Relaxed structures from a DFT study of an O vacancy near the interface of amorphous HfO2 on amorphous InGaZn4O7

They can include metastable forms and reference structures, such as a clean host or a free molecule. Learned potentials proposed many of the starting structures, and made any amorphous part.

A reaction's end (Ga11H2Hf40In11O156Zn44, charge +2), relaxed in r2SCAN:
264
Lattice="11 0 0 0 11 0 0 0 26.5684" pbc="T T T"
O 4.41 8.648 0.118
O 10.982 7.154 0.565
Zn 0.19 10.392 0.623
In 1.131 2.619 0.717
O 2.963 6.485 0.67
O 6.809 9 0.86
O 9.618 9.447 0.87
Zn 7.345 7.115 1.094
O 6.152 5.569 1.302
Zn 2.874 8.363 1.386
O 5.194 0.052 1.523
O 1.31 4.497 1.535
Zn 5.656 1.954 1.631
H 10.338 2.028 1.581
O 1.814 9.922 1.576
In 7.95 10.602 1.583
Zn 4.391 5.944 1.974
Zn 3.407 10.952 2.15
H 1.436 0.539 2.216
Zn 10.159 7.915 2.194
O 1.851 1.423 2.359
O 7.657 1.52 2.41
Zn 5.638 9.123 2.428
Ga 9.202 2.456 2.675
O 5.091 3.451 2.735
O 8.773 4.201 2.659
Zn 6.801 4.382 2.702
O 8.407 7.274 2.78
O 4.277 7.893 2.796
Zn 1.566 5.205 3.268
O 7.076 9.956 3.55
O 3.466 5.635 3.727
O 0.139 6.489 3.679
O 10.298 9.169 3.884
Zn 1.08 2.062 4.036
O 3.953 10.708 4.031
In 9.012 5.739 4.112
O 10.101 1.904 4.295
Zn 5.827 0.213 4.366
Ga 3.72 7.308 4.507
Zn 8.255 8.731 4.476
O 1.965 3.633 4.575
In 4.116 3.762 4.562
O 7.039 4.856 4.64
O 2.208 8.438 4.605
Zn 10.22 10.943 4.685
Ga 0.431 7.951 4.772
O 5.268 2.017 5.091
O 1.259 0.338 5.172
Ga 2.746 10.115 5.223
Zn 6.745 3.193 5.451
O 8.236 7.195 5.654
O 5.077 7.455 5.7
O 9.991 4.933 5.833
Zn 0.974 4.763 5.985
O 8.957 10.377 6.044
Zn 9.636 3.029 6.103
Zn 6.463 6.137 6.057
O 2.229 6.114 6.43
O 6.072 10.791 6.373
O 5.028 4.402 6.573
O 0.03 7.936 6.555
O 7.923 2.326 6.718
Zn 4.727 1.222 6.769
Ga 1.195 1.338 6.761
Zn 5.386 8.994 6.816
Ga 7.745 0.422 6.946
O 0.463 2.995 6.904
O 3.366 9.581 6.898
In 9.401 6.591 7.31
O 2.892 1.169 7.43
Zn 10.225 9.562 7.391
Zn 3.611 5.323 7.539
Zn 1.884 7.618 7.637
O 0.035 0.332 7.748
O 7.405 5.496 7.852
In 6.448 3.677 8.399
O 6.35 8.322 8.39
O 5.248 2.004 8.481
Ga 2.692 10.453 8.491
Zn 0.597 3.881 8.741
O 10.557 5.52 8.696
O 9.386 8.371 8.743
O 7.71 0.242 8.755
O 1.421 9.117 8.793
O 2.55 4.139 8.919
O 3.48 6.911 8.893
Zn 3.3 2.359 9.21
Ga 0.221 0.913 9.499
Zn 4.628 8.359 9.516
In 6.689 6.457 9.609
O 4.209 10.257 9.615
Zn 5.752 0.562 9.668
O 2.031 0.76 9.831
O 10.65 2.589 9.83
In 7.712 9.332 9.83
O 5.291 4.867 9.94
In 10.95 8.934 10.339
Zn 8.269 1.379 10.412
O 7.337 3.132 10.371
Ga 10.25 5.917 10.447
O 10.08 10.853 10.402
In 3.236 5.51 10.474
O 8.393 6.108 10.836
O 6.042 7.983 10.896
O 4.084 2.082 11.01
O 0.584 7.068 10.981
O 6.926 10.982 11.108
Zn 5.57 3.348 11.357
O 8.954 8.83 11.508
In 3.309 10.978 11.542
Zn 8.389 4.26 11.627
O 10.389 4.564 11.71
Zn 10.758 2.646 11.799
O 1.564 9.77 11.892
O 2.26 4.572 12.085
O 3.704 6.872 12.108
Zn 2.062 7.941 12.166
O 9.07 1.611 12.279
Zn 9.372 10.625 12.251
Zn 2.755 2.656 12.4
Zn 8.271 7.365 12.549
Ga 5.145 7.945 12.623
O 4.698 9.742 12.582
O 1.018 1.816 12.965
Zn 6.363 10.779 12.951
O 5.128 4.016 13.134
Zn 0.536 5.444 13.069
O 3.702 0.954 13.44
O 6.537 7.003 13.429
O 8.164 4.105 13.551
Zn 3.475 5.125 13.602
Zn 1.018 10.873 13.692
O 6.531 1.616 13.77
O 1.365 7.116 13.755
Ga 8.262 2.275 13.858
O 9.546 6.65 13.859
O 10.197 9.974 13.866
Zn 6.463 5.064 13.996
Zn 10.724 8.123 14.314
O 7.159 9.573 14.269
O 2.955 3.212 14.4
O 10.922 4.259 14.624
Zn 4.066 10.268 14.599
Hf 4.803 2.235 14.673
O 4.511 8.203 14.694
O 2.171 9.731 14.859
Hf 1.14 2.698 14.984
O 9.308 1.516 15.166
Hf 9.278 5.257 15.338
O 3.101 5.766 15.416
Hf 2.56 7.72 15.399
Hf 8.732 10.323 15.36
Hf 6.504 7.831 15.524
O 0.973 0.866 15.605
O 7.267 5.887 15.617
O 4.75 0.683 16.004
O 5.124 3.78 16.007
O 0.632 7.938 16.137
O 8.464 8.336 16.102
O 8.203 3.752 16.219
O 7.522 0.461 16.526
O 10.238 10 16.614
O 1.838 3.322 16.812
Hf 1.304 10.278 16.86
O 5.363 6.553 17.004
O 5.861 9.092 16.994
Hf 3.397 4.641 17.089
O 9.818 6.019 17.125
Hf 8.734 2.056 17.202
O 2.892 8.767 17.168
Hf 6.603 4.705 17.365
Hf 10.086 8.032 17.444
Hf 5.838 0.056 17.648
O 1.943 0.69 18.083
O 10.249 3.507 18.059
Hf 4.454 7.913 18.177
O 10.154 1.023 18.285
O 7.243 2.847 18.312
O 2.965 6.21 18.304
Hf 0.91 2.302 18.503
O 4.883 4.245 18.479
O 0.327 9.377 18.633
O 7.682 5.814 18.743
O 8.748 8.65 18.911
O 7.491 0.257 18.991
O 4.729 9.863 18.961
O 5.102 1.475 19.204
O 2.307 3.778 19.245
Hf 9.565 5.095 19.173
O 0.295 6.83 19.343
Hf 9.362 10.591 19.545
O 5.627 7.394 19.812
Hf 4.186 3.214 20.072
Hf 1.857 5.657 20.073
Hf 7.195 1.961 20.278
Hf 7.655 7.646 20.259
O 8.628 3.623 20.364
Hf 1.062 8.736 20.356
O 0.603 1.984 20.511
O 2.395 10.28 20.54
Hf 4.358 10.947 20.549
O 2.766 7.562 20.589
O 10.928 4.652 20.748
O 8.971 1.099 20.831
O 8.982 6.383 20.928
O 10.873 10.314 21.041
O 3.319 1.647 21.148
O 5.891 3.373 21.117
O 3.611 5.025 21.172
O 8.355 9.493 21.296
O 6.166 0.497 21.429
Hf 9.972 2.723 21.557
Hf 4.688 7.351 21.64
Hf 1.577 0.695 21.776
O 4.716 9.415 21.885
O 6.712 7.944 22.136
O 10.944 7.963 22.086
O 1.415 5.944 22.305
Hf 10.236 5.869 22.432
O 7.908 2.527 22.674
O 5.745 5.85 22.652
Hf 6.624 10.001 22.673
Hf 9.892 9.843 22.835
O 10.859 1.126 22.938
O 1.796 3.317 22.948
Hf 6.558 4.032 22.959
O 1.634 9.704 22.977
Hf 3.03 4.735 23.133
O 10.347 3.914 23.22
O 3.564 7.239 23.348
O 8.294 5.452 23.431
Hf 1.53 7.689 23.468
O 8.295 10.859 23.556
O 2.378 1.028 23.736
O 4.64 3.483 23.664
O 8.835 8.239 23.782
Hf 7.1 7.037 24.06
O 5.739 0.627 24.275
Hf 0.582 2.49 24.381
O 10.977 6.677 24.516
O 6.064 8.883 24.483
Hf 7.797 1.494 24.642
O 10.806 9.633 24.778
Hf 4.069 1.92 24.909
Zn 9.149 4.118 24.89
O 2.474 5.679 24.884
Hf 1.892 10.449 24.905
O 7.178 3.548 24.971
O 9.587 2.103 25.096
O 5.598 6.116 25.244
O 2.19 8.439 25.265
Hf 3.933 7.18 25.46
O 2.361 2.861 25.611
Hf 9.812 8.031 25.616
O 3.666 0.029 25.756
O 0.021 4.066 25.823
O 8.175 6.924 25.9
Hf 5.6 10.207 26.011
O 0.804 0.82 26.066
Zn 5.928 4.414 26.242
O 7.339 0.385 26.298
Hf 1.117 5.674 26.422
O 5.072 2.655 26.468

A reaction's end (Ga11H2Hf40In11O156Zn44, charge +2), relaxed in r2SCAN:
264
Lattice="11 0 0 0 11 0 0 0 26.5684" pbc="T T T"
O 4.396 8.591 0.128
In 2.463 2.624 0.589
O 2.941 6.431 0.65
O 10.937 7.059 0.599
H 10.012 2.609 0.88
O 6.796 8.926 0.879
O 9.742 9.539 0.958
Zn 7.336 7.039 1.102
Zn 0.181 10.881 1.18
O 1.461 4.306 1.325
O 6.177 5.48 1.331
O 1.888 9.956 1.321
Zn 5.815 1.748 1.407
Zn 2.835 8.308 1.423
O 5.155 10.918 1.509
In 7.964 10.502 1.579
Zn 4.423 5.971 1.974
Ga 9.235 2.379 2.196
Zn 10.15 7.897 2.183
Zn 3.335 10.934 2.182
O 7.663 1.44 2.279
O 2.709 1.795 2.459
O 5.296 3.248 2.483
Zn 5.552 9.062 2.472
Zn 6.867 4.303 2.775
O 8.419 7.158 2.772
O 10.486 1.011 2.89
O 4.217 7.767 2.853
O 8.821 3.963 2.96
Zn 1.488 5.056 3.083
O 7.047 9.898 3.545
Zn 1.11 1.795 3.58
O 3.441 5.376 3.614
O 0.158 6.31 3.724
In 3.772 3.203 3.827
O 10.27 8.955 3.903
O 3.978 10.593 4.034
In 9.017 5.661 4.189
Zn 8.184 8.577 4.345
Zn 5.812 0.201 4.362
O 1.695 3.448 4.41
Zn 10.226 10.815 4.44
O 2.19 8.343 4.538
O 7.001 4.947 4.649
Ga 3.606 7.017 4.61
Ga 0.445 7.805 4.786
O 5.107 2.067 5.03
O 1.247 0.308 5.065
Ga 2.718 10.016 5.179
Zn 6.396 3.404 5.546
O 8.268 7.218 5.688
O 5.037 7.405 5.7
Zn 1.028 4.711 5.846
O 10.039 5.029 5.965
O 9.079 10.658 5.976
O 2.377 6.097 6.224
Zn 6.507 6.186 6.15
O 6.088 10.857 6.348
Ga 1.18 1.363 6.621
O 0.126 7.955 6.586
Zn 9.485 3.347 6.667
Zn 5.378 9.003 6.738
Zn 4.706 1.279 6.757
O 7.804 2.483 6.782
Ga 7.761 0.541 6.906
O 0.423 3.011 6.903
O 5.326 4.513 6.905
O 3.312 9.513 6.878
Zn 10.236 9.642 7.285
O 2.865 1.161 7.351
In 9.459 6.677 7.376
Zn 3.689 5.326 7.481
Zn 2.004 7.684 7.569
O 0.174 0.311 7.736
O 7.623 5.544 7.976
O 6.361 8.356 8.332
O 5.239 2.014 8.487
In 6.506 3.705 8.493
Ga 2.676 10.496 8.457
O 7.752 0.29 8.712
Zn 0.698 3.928 8.745
O 10.654 5.563 8.737
O 9.418 8.484 8.688
O 3.5 6.909 8.83
O 2.63 4.168 8.884
O 1.502 9.111 8.851
Zn 3.344 2.377 9.212
Zn 4.64 8.379 9.443
Ga 0.275 0.96 9.462
Zn 5.762 0.564 9.626
In 6.751 6.489 9.629
O 4.215 10.276 9.574
O 2.082 0.821 9.824
O 10.69 2.635 9.794
In 7.719 9.375 9.78
O 5.36 4.916 10.057
In 10.965 8.975 10.29
Zn 8.295 1.374 10.414
O 7.375 3.136 10.42
O 10.131 10.917 10.391
In 3.303 5.54 10.463
Ga 10.302 5.928 10.483
O 6.06 8.034 10.849
O 8.449 6.141 10.882
O 4.106 2.117 11.041
O 0.565 7.136 11.036
O 6.929 0.006 11.073
Zn 5.596 3.36 11.413
In 3.348 0.002 11.525
O 8.962 8.881 11.468
Zn 8.429 4.289 11.646
O 10.435 4.566 11.735
Zn 10.776 2.643 11.776
O 1.598 9.825 11.916
O 2.309 4.607 12.084
O 3.719 6.93 12.072
Zn 2.068 7.981 12.159
Zn 9.436 10.641 12.241
O 9.093 1.618 12.286
Zn 2.761 2.676 12.401
Zn 8.321 7.417 12.546
Ga 5.177 7.97 12.574
O 4.731 9.765 12.583
Zn 6.398 10.798 12.931
O 1.028 1.838 12.975
Zn 0.583 5.449 13.084
O 5.152 4.032 13.193
O 6.564 7.041 13.403
O 3.717 0.961 13.459
O 8.193 4.117 13.568
Zn 3.485 5.121 13.642
Zn 1.059 10.882 13.688
O 6.543 1.63 13.769
O 1.401 7.127 13.76
Ga 8.277 2.283 13.858
O 9.558 6.673 13.878
O 10.222 9.984 13.869
Zn 6.499 5.109 13.971
Zn 10.756 8.132 14.318
O 7.178 9.594 14.268
O 2.964 3.22 14.401
O 10.946 4.28 14.645
Zn 4.087 10.276 14.593
Hf 4.813 2.244 14.688
O 4.529 8.212 14.707
O 2.192 9.744 14.884
Hf 1.149 2.702 14.99
O 9.318 1.531 15.175
Hf 9.289 5.266 15.34
Hf 2.585 7.722 15.4
Hf 8.751 10.337 15.361
O 3.107 5.765 15.466
Hf 6.517 7.85 15.513
O 0.984 0.876 15.635
O 7.269 5.901 15.613
O 4.772 0.685 16.018
O 5.111 3.765 16.068
O 0.649 7.944 16.145
O 8.472 8.35 16.103
O 8.209 3.768 16.241
O 7.535 0.464 16.539
O 10.254 10 16.615
O 1.857 3.312 16.821
Hf 1.315 10.262 16.862
O 5.381 6.544 17.021
O 5.883 9.091 17.009
Hf 3.402 4.639 17.149
O 9.818 6.023 17.135
Hf 8.744 2.059 17.212
O 2.902 8.739 17.186
Hf 6.602 4.707 17.373
Hf 10.086 8.037 17.44
Hf 5.846 0.055 17.661
O 1.97 0.649 18.11
O 10.263 3.5 18.078
Hf 4.478 7.909 18.181
O 10.157 1.011 18.287
O 7.254 2.849 18.33
O 2.994 6.209 18.392
Hf 0.926 2.265 18.488
O 4.901 4.255 18.536
O 0.33 9.359 18.649
O 7.694 5.823 18.772
O 8.752 8.639 18.916
O 7.501 0.262 19.004
O 4.717 9.862 18.967
O 5.09 1.469 19.229
O 2.326 3.753 19.243
Hf 9.591 5.091 19.185
O 0.302 6.791 19.368
Hf 9.366 10.584 19.574
O 5.601 7.379 19.844
Hf 4.186 3.196 20.105
Hf 1.857 5.622 20.126
Hf 7.653 7.595 20.235
Hf 7.218 1.966 20.282
O 8.654 3.617 20.401
Hf 1.051 8.723 20.38
O 0.622 1.918 20.483
Hf 4.366 10.932 20.575
O 2.714 7.509 20.741
O 2.404 10.248 20.678
O 10.947 4.628 20.765
O 8.984 1.114 20.85
O 8.995 6.364 20.95
O 5.925 3.404 21.106
O 10.879 10.307 21.07
O 3.361 1.619 21.257
O 3.533 4.89 21.295
O 8.368 9.48 21.287
O 6.194 0.484 21.423
Hf 10.049 2.722 21.547
Hf 4.682 7.335 21.697
Hf 1.559 0.711 21.856
O 4.785 9.395 21.871
O 6.759 7.88 22.133
O 10.974 7.927 22.079
O 1.387 5.849 22.384
Hf 10.217 5.875 22.47
Hf 6.716 9.927 22.585
O 7.85 2.517 22.747
O 1.565 3.083 22.74
O 5.707 5.867 22.72
Hf 6.502 4.056 22.947
Hf 9.982 9.848 22.916
O 10.79 1.117 22.996
O 1.423 9.729 23.146
O 10.233 3.884 23.242
Hf 2.804 4.481 23.203
O 3.615 7.444 23.426
O 8.249 5.465 23.458
Hf 1.576 7.663 23.481
O 8.305 10.853 23.547
O 4.62 3.42 23.561
O 2.316 0.941 23.846
O 8.873 8.263 23.821
Hf 7.106 7.072 24.124
O 5.733 0.669 24.196
Hf 7.649 1.442 24.541
Hf 0.506 2.504 24.459
O 10.956 6.75 24.513
O 6.137 8.922 24.469
Hf 4.058 1.745 24.628
O 2.402 5.756 24.798
Zn 9.034 4.266 24.894
O 10.683 9.816 24.938
O 2.396 3.172 25.135
O 7.109 3.498 25.055
O 9.531 1.951 25.244
Hf 1.76 10.406 25.155
O 5.598 6.11 25.301
O 2.083 8.402 25.342
Hf 3.899 7.137 25.478
O 10.862 4.151 25.674
Hf 9.854 8.106 25.687
O 3.691 10.99 25.721
O 8.212 6.954 25.924
Hf 5.565 10.129 26.057
H 9.632 2.048 26.217
O 7.223 0.425 26.307
O 0.992 1.104 26.258
Zn 5.825 4.355 26.291
O 4.63 2.61 26.438
Hf 1.049 5.609 26.361

A reaction's end (Ga11H2Hf40In11O156Zn44, charge +2), relaxed in r2SCAN:
264
Lattice="11 0 0 0 11 0 0 0 26.5684" pbc="T T T"
O 7.052 0.667 0.009
O 4.327 8.643 0.116
H 9.402 1.53 0.512
In 2.387 2.567 0.577
O 2.914 6.538 0.649
O 10.966 7.055 0.572
Zn 0.14 10.729 0.843
O 6.759 8.973 0.886
O 9.714 9.396 0.861
Zn 5.653 1.704 1.144
Zn 7.346 7.079 1.123
O 1.603 4.362 1.304
O 6.154 5.495 1.339
O 9.468 1.155 1.461
Zn 2.801 8.385 1.453
In 8.042 10.481 1.523
O 1.75 9.956 1.601
O 5.053 10.9 1.554
Zn 4.442 6.136 1.913
Zn 10.207 7.894 2.191
H 0.392 2.62 2.274
Zn 3.257 10.947 2.284
O 2.772 1.844 2.486
Zn 5.57 9.184 2.544
O 5.653 2.922 2.574
O 8.905 4.097 2.643
Ga 9.846 2.587 2.673
Zn 6.947 4.308 2.679
O 8.432 7.263 2.766
O 4.252 7.854 2.864
Zn 1.598 5.115 3.083
O 3.595 5.399 3.545
O 7.193 10.16 3.486
O 0.213 6.431 3.592
Zn 1.195 1.914 3.745
In 3.939 3.244 3.736
O 10.327 9.117 3.898
In 9.046 5.735 4.108
O 4.053 10.568 4.07
Zn 5.821 0.308 4.378
O 10.079 1.816 4.383
O 1.899 3.579 4.424
Zn 8.306 8.805 4.518
O 7.101 4.876 4.579
Ga 3.667 7.018 4.618
O 2.246 8.347 4.556
Ga 0.478 7.881 4.734
Zn 10.277 10.899 4.695
O 1.353 0.318 5.059
O 5.11 2.097 5.074
Ga 2.791 10.001 5.21
Zn 6.503 3.358 5.543
O 8.314 7.215 5.642
O 5.131 7.405 5.658
O 10.095 4.951 5.798
Zn 1.111 4.727 5.854
O 8.967 10.339 6.04
Zn 9.652 3.044 6.057
Zn 6.567 6.146 6.088
O 2.485 6.109 6.191
O 6.085 10.837 6.34
O 0.156 7.89 6.541
Ga 1.247 1.356 6.638
O 7.889 2.374 6.659
Zn 5.423 8.982 6.737
Zn 4.747 1.287 6.787
Ga 7.778 0.47 6.907
O 0.54 3.018 6.854
O 5.403 4.51 6.871
O 3.35 9.456 6.907
In 9.502 6.579 7.31
O 2.911 1.1 7.377
Zn 10.314 9.547 7.367
Zn 3.75 5.295 7.478
Zn 2.047 7.676 7.537
O 0.082 0.358 7.656
O 7.662 5.536 7.948
O 6.39 8.349 8.334
O 5.278 2.023 8.506
In 6.586 3.69 8.462
Ga 2.711 10.462 8.476
O 7.743 0.272 8.721
Zn 0.689 3.889 8.679
O 10.723 5.563 8.695
O 9.447 8.396 8.723
O 3.512 6.915 8.823
O 1.426 9.145 8.764
O 2.654 4.158 8.858
Zn 3.353 2.369 9.213
Ga 0.262 0.938 9.416
Zn 4.678 8.363 9.445
Zn 5.786 0.551 9.636
In 6.787 6.485 9.595
O 4.23 10.256 9.599
O 2.07 0.793 9.805
O 10.726 2.619 9.788
In 7.763 9.361 9.783
O 5.384 4.915 10.022
In 10.981 8.96 10.318
Zn 8.313 1.363 10.414
O 7.396 3.127 10.411
In 3.314 5.53 10.443
Ga 10.333 5.918 10.436
O 10.126 10.902 10.37
O 6.099 8.019 10.844
O 8.48 6.135 10.852
O 4.105 2.108 11.037
O 0.605 7.111 11.015
O 6.955 10.993 11.089
Zn 5.601 3.368 11.383
In 3.349 0.001 11.533
O 8.992 8.88 11.487
Zn 8.455 4.286 11.626
O 10.453 4.562 11.706
Zn 10.802 2.636 11.756
O 1.601 9.805 11.898
O 2.321 4.607 12.071
O 3.743 6.922 12.063
Zn 2.092 7.965 12.15
O 9.112 1.616 12.287
Zn 9.444 10.643 12.252
Zn 2.765 2.679 12.397
Zn 8.332 7.399 12.521
Ga 5.197 7.973 12.555
O 4.744 9.764 12.578
Zn 6.41 10.798 12.944
O 1.037 1.825 12.972
Zn 0.581 5.454 13.063
O 5.155 4.032 13.176
O 6.581 7.06 13.4
O 3.726 0.959 13.463
O 8.19 4.119 13.545
Zn 3.487 5.122 13.635
O 1.403 7.128 13.746
Zn 1.052 10.886 13.692
O 6.546 1.633 13.78
Ga 8.279 2.283 13.848
Zn 6.496 5.124 13.945
O 9.564 6.674 13.86
O 10.223 9.987 13.896
Zn 10.755 8.129 14.325
O 7.185 9.614 14.308
O 2.963 3.224 14.392
O 10.938 4.272 14.625
Zn 4.092 10.28 14.593
Hf 4.814 2.256 14.69
O 4.538 8.226 14.71
O 2.187 9.755 14.872
Hf 1.149 2.704 14.985
O 9.303 1.533 15.183
Hf 9.273 5.262 15.307
Hf 2.591 7.733 15.379
Hf 8.77 10.327 15.41
O 3.099 5.774 15.462
Hf 6.531 7.873 15.518
O 0.97 0.885 15.648
O 7.25 5.914 15.596
O 4.774 0.698 16.024
O 5.085 3.782 16.069
O 0.654 7.928 16.139
O 8.48 8.351 16.137
O 8.171 3.776 16.213
O 7.555 0.452 16.602
O 10.274 9.983 16.676
O 1.841 3.329 16.815
Hf 1.326 10.259 16.869
O 5.366 6.559 17.024
O 5.886 9.101 17.035
O 9.779 6.008 17.093
Hf 8.736 2.095 17.199
Hf 3.373 4.673 17.158
O 2.925 8.758 17.153
Hf 6.583 4.737 17.355
Hf 10.133 7.991 17.484
Hf 5.83 0.067 17.674
O 1.931 0.665 18.125
O 10.223 3.509 18.078
Hf 4.474 7.934 18.177
O 10.107 1.016 18.312
O 7.244 2.862 18.327
O 2.97 6.25 18.424
Hf 0.891 2.286 18.485
O 4.882 4.293 18.527
O 0.46 9.26 18.647
O 7.674 5.857 18.758
O 8.8 8.657 18.971
O 4.68 9.895 18.987
O 7.427 0.243 19.077
O 5.095 1.505 19.24
O 2.276 3.8 19.225
Hf 9.56 5.116 19.178
O 0.174 6.659 19.257
Hf 9.295 10.629 19.602
O 5.576 7.411 19.862
Hf 4.156 3.256 20.101
Hf 1.784 5.642 20.125
Hf 7.168 2.001 20.278
Hf 7.63 7.64 20.259
O 8.6 3.635 20.436
O 0.529 1.972 20.472
Hf 1.069 8.84 20.452
Hf 4.345 10.998 20.585
O 2.386 10.335 20.688
O 10.87 4.644 20.816
O 2.633 7.517 20.815
O 8.919 1.147 20.903
O 8.91 6.371 20.981
O 5.893 3.43 21.13
O 10.822 10.365 21.063
O 3.293 1.706 21.154
O 3.448 4.853 21.319
O 8.324 9.537 21.343
O 6.133 0.564 21.504
Hf 9.983 2.765 21.588
Hf 4.665 7.385 21.715
Hf 1.512 0.817 21.843
O 4.756 9.442 21.88
O 10.928 7.894 22.035
O 6.72 7.939 22.165
O 1.333 5.798 22.403
Hf 10.141 5.889 22.498
Hf 6.671 9.995 22.645
O 5.688 5.901 22.723
O 7.841 2.554 22.84
O 1.43 2.959 22.761
Hf 9.937 9.876 22.924
Hf 6.457 4.082 22.974
O 1.338 9.683 23.033
O 10.773 1.055 23.102
Hf 2.678 4.384 23.2
O 10.163 3.902 23.318
O 3.587 7.479 23.421
Hf 1.544 7.627 23.421
O 8.198 5.476 23.499
O 2.607 0.766 23.631
O 4.552 3.438 23.568
O 8.27 10.859 23.667
O 8.857 8.255 23.82
Hf 7.071 7.103 24.13
O 5.747 0.658 24.335
O 10.955 6.732 24.484
O 6.101 8.953 24.514
Hf 7.72 1.532 24.633
Hf 4.07 1.744 24.622
Hf 0.265 2.527 24.589
O 2.42 5.716 24.8
O 10.699 9.8 24.933
Hf 1.778 10.419 24.95
Zn 8.943 4.326 25.02
O 2.254 3.067 25.101
O 7.011 3.548 25.081
O 5.569 6.171 25.318
O 2.071 8.451 25.269
O 9.433 1.992 25.472
Hf 3.86 7.179 25.457
Hf 9.854 8.067 25.669
O 3.613 0.066 25.814
O 10.768 4.202 25.791
O 8.195 6.94 25.934
O 0.977 1.033 26.147
Hf 5.494 10.157 26.101
Zn 5.747 4.424 26.286
O 4.508 2.735 26.449
Hf 1.07 5.612 26.37
